Relaxed crystal structures

InVO4 (Cmcm), relaxed in r2SCAN+U:
{"group": "Cmcm", "cell": {"a": 5.747, "b": 8.522, "c": 6.647}, "sites": [["In", "4a", 0, 0, 0], ["V", "4c", 0, 0.3599, 0.25], ["O", "8g", 0.257, 0.4752, 0.25], ["O", "8f", 0, 0.2479, 0.0457]]}

LiVO3 (C2/c), relaxed in r2SCAN+U:
{"group": "C2/c", "cell": {"a": 10.233, "b": 8.344, "c": 5.84, "beta": 111.23}, "sites": [["Li", "4e", 0, 0.9206, 0.25], ["Li", "4e", 0, 0.2785, 0.25], ["V", "8f", 0.285, 0.0954, 0.2638], ["O", "8f", 0.1118, 0.1116, 0.1633], ["O", "8f", 0.352, 0.2737, 0.2784], ["O", "8f", 0.3525, 0.9706, 0.0773]]}

NaVO3 (C2/c), relaxed in r2SCAN+U:
{"group": "C2/c", "cell": {"a": 10.629, "b": 9.418, "c": 5.879, "beta": 109.65}, "sites": [["Na", "4e", 0, 0.9121, 0.25], ["Na", "4e", 0, 0.2838, 0.25], ["V", "8f", 0.292, 0.09, 0.2677], ["O", "8f", 0.1275, 0.1001, 0.1661], ["O", "8f", 0.3564, 0.249, 0.3259], ["O", "8f", 0.3523, 0.0027, 0.0512]]}

LiVO3 (P21/c), relaxed in r2SCAN+U:
{"group": "P2_1/c", "cell": {"a": 5.765, "b": 8.566, "c": 9.651, "beta": 101.79}, "sites": [["Li", "4e", 0.1944, 0.2421, -0.008], ["Li", "4e", 0.2566, 0.5857, 0.003], ["V", "4e", 0.0277, 0.5643, 0.2983], ["V", "4e", 0.4844, 0.6272, 0.7247], ["O", "4e", 0.038, 0.0881, 0.3757], ["O", "4e", 0.0611, 0.7329, 0.3825], ["O", "4e", 0.2171, -0.0235, 0.1487], ["O", "4e", 0.2735, 0.0679, 0.8559], ["O", "4e", 0.4362, 0.6911, 0.1792], ["O", "4e", 0.4447, 0.1218, 0.5997]]}

LiVO3 (P-1), relaxed in r2SCAN+U:
{"group": "P-1", "cell": {"a": 6.387, "b": 7.374, "c": 5.749, "alpha": 109.23, "beta": 106.75, "gamma": 79.6}, "sites": [["Li", "2i", 0.8999, 0.1424, 0.7383], ["Li", "2i", 0.753, 0.2377, 0.2548], ["V", "2i", 0.2184, 0.3848, 0.2942], ["V", "2i", 0.3926, 0.1731, 0.7762], ["O", "2i", -0.0101, 0.2829, 0.1321], ["O", "2i", 0.1684, 0.6218, 0.3717], ["O", "2i", 0.3272, 0.3337, 0.5884], ["O", "2i", 0.4182, 0.3097, 0.1047], ["O", "2i", 0.6364, 0.0586, 0.7726], ["O", "2i", 0.2032, 0.0195, 0.692]]}

LiVO3 (P21/c), relaxed in r2SCAN+U:
{"group": "P2_1/c", "cell": {"a": 9.972, "b": 9.028, "c": 5.618, "beta": 111.4}, "sites": [["Li", "4e", 0.2482, 0.655, 0.2201], ["Li", "4e", 0.2524, -0.0143, 0.2366], ["V", "4e", 0.0519, 0.3405, 0.3004], ["V", "4e", 0.5527, 0.8399, 0.2443], ["O", "4e", 0.8731, 0.3408, 0.1869], ["O", "4e", 0.1147, 0.507, 0.2946], ["O", "4e", 0.1193, 0.2903, 0.6291], ["O", "4e", 0.3742, 0.8491, 0.1343], ["O", "4e", 0.626, 0.9957, 0.3818], ["O", "4e", 0.6083, 0.6978, 0.4815]]}

LiVO3 (P21/c), relaxed in r2SCAN+U:
{"group": "P2_1/c", "cell": {"a": 5.787, "b": 9.457, "c": 8.628, "beta": 89.8}, "sites": [["Li", "4e", 0.2049, 0.0084, 0.2567], ["Li", "4e", 0.7364, -0.0028, 0.0872], ["V", "4e", 0.093, 0.3009, 0.0658], ["V", "4e", 0.5918, 0.2798, 0.8741], ["O", "4e", 0.1019, 0.1271, 0.0881], ["O", "4e", 0.0928, 0.3833, 0.2343], ["O", "4e", 0.8369, 0.3538, 0.9717], ["O", "4e", 0.3263, 0.3587, 0.9419], ["O", "4e", 0.6126, 0.3298, 0.6945], ["O", "4e", 0.5876, 0.1041, 0.8769]]}

LiVO3 (Pca21), relaxed in r2SCAN+U:
{"group": "Pca2_1", "cell": {"a": 18.902, "b": 5.773, "c": 8.596}, "sites": [["Li", "4a", 0.8799, 0.1139, 0.2573], ["Li", "4a", 0.8716, 0.712, 0.7423], ["Li", "4a", 0.8754, 0.6571, 0.0871], ["Li", "4a", 0.8745, 0.1749, 0.915], ["V", "4a", 0.0246, 0.9902, 0.0669], ["V", "4a", 0.014, 0.4937, 0.8762], ["V", "4a", 0.7251, 0.8221, 0.9366], ["V", "4a", 0.7367, 0.3233, 0.1289], ["O", "4a", 0.9374, 0.9967, 0.0881], ["O", "4a", 0.0657, 0.9841, 0.2359], ["O", "4a", 0.0515, 0.2542, 0.9819], ["O", "4a", 0.0535, 0.7644, 0.9351], ["O", "4a", 0.0373, 0.46, 0.6955], ["O", "4a", 0.9263, 0.5031, 0.8805], ["O", "4a", 0.8119, 0.8173, 0.9117], ["O", "4a", 0.683, 0.8218, 0.7686], ["O", "4a", 0.6984, 0.0768, 0.0337], ["O", "4a", 0.6969, 0.5879, 0.0606], ["O", "4a", 0.7123, 0.3055, 0.3098], ["O", "4a", 0.8247, 0.3253, 0.1248]]}
